Relaxed structures: Fm-3m PaAs(100) on C2/m AlNbO4(001)

4 cells of PaAs(100) on 3 of AlNbO4(001), with [01-1] along [1-30]; the film is strained by +5.0% and −2.3% in the plane and −0.3% along its normal. The learned potential PET-MAD placed the film on the substrate, for up to three pairs of terminations. DFT then relaxed up to 6 Å on each side of the interface, with the rest of the substrate held and the rest of the film rigid, and the same atoms of each slab alone.

The interface (18 Al, 16 As, 18 Nb, 72 O and 16 Pa atoms), relaxed in r2SCAN+rVV10:
140
Lattice="-5.6323 -6.0536 0 5.6323 -6.0536 0 0 0 43.2" pbc="T T F"
O -1.879 -10.065 7.508
O 1.876 -10.065 7.508
O -0.001 -4.011 7.508
O -3.755 -7.833 7.641
O 0 -7.834 7.641
O 3.755 -7.834 7.641
O -1.877 -6.278 7.764
O 1.878 -6.278 7.764
O 0 -0.225 7.764
Al -1.877 -8.267 7.888
Al 1.878 -8.267 7.888
Al 0.001 -2.213 7.888
Nb -3.755 -5.75 8.155
Nb -0.001 -5.75 8.155
Nb 3.754 -5.75 8.155
O -1.879 -8.369 9.678
O 1.876 -8.369 9.678
O -0.001 -2.315 9.678
O -3.756 -5.618 9.944
O -0.001 -5.618 9.944
O 3.754 -5.618 9.944
Nb -1.88 -8.224 11.461
Nb 1.875 -8.224 11.461
Nb -0.003 -2.171 11.461
O -3.756 -7.699 11.659
O -0.002 -7.699 11.659
O 3.753 -7.699 11.659
Al -3.755 -5.762 11.794
Al 0 -5.762 11.794
Al 3.755 -5.762 11.794
O -1.879 -9.992 12.049
O 1.876 -9.992 12.049
O -1.877 -6.107 12.017
O 1.878 -6.106 12.017
O -0.001 -3.939 12.049
O 0.001 -0.053 12.017
O -1.877 -8.058 13.743
O 1.877 -8.058 13.743
O 0 -2.005 13.743
O -3.755 -5.881 13.775
O 0 -5.881 13.775
O 3.755 -5.881 13.775
Al -1.877 -6.231 13.985
Al 1.877 -6.231 13.985
Al 0 -0.178 13.985
O 0 -10.35 14.153
O -1.877 -4.296 14.153
O 1.877 -4.296 14.153
Nb -1.877 -9.824 14.36
Nb 1.877 -9.824 14.36
Nb 0 -3.77 14.36
O -1.877 -6.386 15.812
O 1.877 -6.386 15.812
O 0 -0.332 15.812
O -1.877 -9.683 16.147
O 1.877 -9.683 16.147
O 0 -3.629 16.147
Nb -1.877 -6.245 17.599
Nb 1.877 -6.245 17.599
Nb 0 -0.191 17.599
O -3.755 -5.719 17.806
O 0 -5.719 17.806
O 3.755 -5.719 17.806
Al -1.877 -9.837 17.974
Al 1.877 -9.837 17.974
Al 0 -3.784 17.974
O 0 -10.188 18.184
O -1.877 -8.01 18.215
O 1.877 -8.01 18.215
O -1.877 -4.134 18.184
O 1.877 -4.134 18.184
O 0 -1.957 18.215
O 1.892 -9.942 19.91
O -1.88 -6.08 19.91
O 1.86 -6.082 19.923
O -0.013 -3.897 19.941
O -0.006 -0.04 19.87
O -1.882 -9.962 19.959
Al 0.023 -10.316 20.129
Al -1.871 -4.246 20.138
Al 1.845 -4.262 20.204
O -1.868 -2.3 20.275
O 1.844 -2.324 20.312
O -0.005 -8.382 20.397
Nb -1.902 -7.865 20.464
Nb 1.889 -7.849 20.521
Nb -0.018 -1.776 20.543
O 0.281 -10.621 21.898
O 1.788 -4.397 22.049
O -1.827 -4.323 21.981
O -2.072 -7.735 22.261
O 2.027 -7.685 22.316
O -0.123 -1.466 22.355
Nb 0.136 -10.591 23.665
O 3.898 -4.851 23.774
Nb 2.053 -4.459 23.846
Nb -1.714 -4.284 23.774
O 0.012 -8.562 23.903
Al -1.541 -7.747 23.916
Al 1.774 -7.97 24.069
O 0.099 -3.489 24.052
Al -0.317 -1.719 24.128
O -3.59 -3.878 24.166
O -1.357 -6.037 24.261
O 3.622 -8.2 24.575
O 1.372 -6.209 24.594
O -2.749 -8.735 24.786
O -5.242 -6.265 24.782
Pa 0.487 -5.903 26.72
As 0.423 -8.935 26.893
Pa -2.432 -8.882 26.995
As -2.358 -5.788 27.012
As 3.299 -5.803 27.001
As 0.396 -2.85 26.988
Pa -5.166 -5.926 27.063
Pa -2.38 -2.726 27.051
Pa 0.452 -8.823 29.848
As 0.448 -5.811 29.787
As -2.364 -8.856 29.898
As -5.18 -5.802 29.932
Pa -2.362 -5.835 29.886
Pa 3.263 -5.829 29.879
As -2.368 -2.812 29.909
Pa 0.448 -2.786 29.881
As 0.45 -8.845 32.705
As -2.366 -5.818 32.705
As 3.267 -5.818 32.705
As 0.45 -2.791 32.705
Pa -2.362 -8.846 32.797
Pa -5.178 -5.819 32.797
Pa 0.454 -5.819 32.797
Pa -2.362 -2.792 32.797
Pa 0.448 -8.87 35.435
Pa -2.368 -5.843 35.435
Pa 3.264 -5.843 35.435
Pa 0.448 -2.816 35.435
As -2.373 -8.877 35.786
As -5.189 -5.85 35.786
As 0.444 -5.85 35.786
As -2.373 -2.823 35.786

The strained slab of Fm-3m PaAs(100) alone (16 As and 16 Pa atoms), relaxed in r2SCAN+rVV10:
32
Lattice="-5.6323 -6.0536 0 5.6323 -6.0536 0 0 0 22.4" pbc="T T F"
As 0.646 -8.582 6.687
As -2.17 -5.556 6.687
As 3.462 -5.556 6.687
As 0.646 -2.529 6.687
Pa -2.171 -8.583 7.059
Pa -4.987 -5.556 7.059
Pa 0.646 -5.556 7.059
Pa -2.17 -2.53 7.059
Pa 0.646 -8.574 9.71
Pa -2.17 -5.547 9.71
Pa 3.462 -5.547 9.71
Pa 0.646 -2.52 9.71
As -2.17 -8.573 9.839
As -4.986 -5.546 9.839
As 0.646 -5.546 9.839
As -2.17 -2.52 9.839
As 0.644 -8.57 12.582
As -2.172 -5.544 12.582
As 3.46 -5.544 12.582
As 0.644 -2.517 12.582
Pa -2.168 -8.572 12.674
Pa -4.984 -5.545 12.674
Pa 0.648 -5.545 12.674
Pa -2.168 -2.518 12.674
Pa 0.642 -8.596 15.313
Pa -2.174 -5.569 15.313
Pa 3.458 -5.569 15.313
Pa 0.642 -2.542 15.313
As -2.179 -8.602 15.664
As -4.995 -5.576 15.664
As 0.637 -5.576 15.664
As -2.179 -2.549 15.664
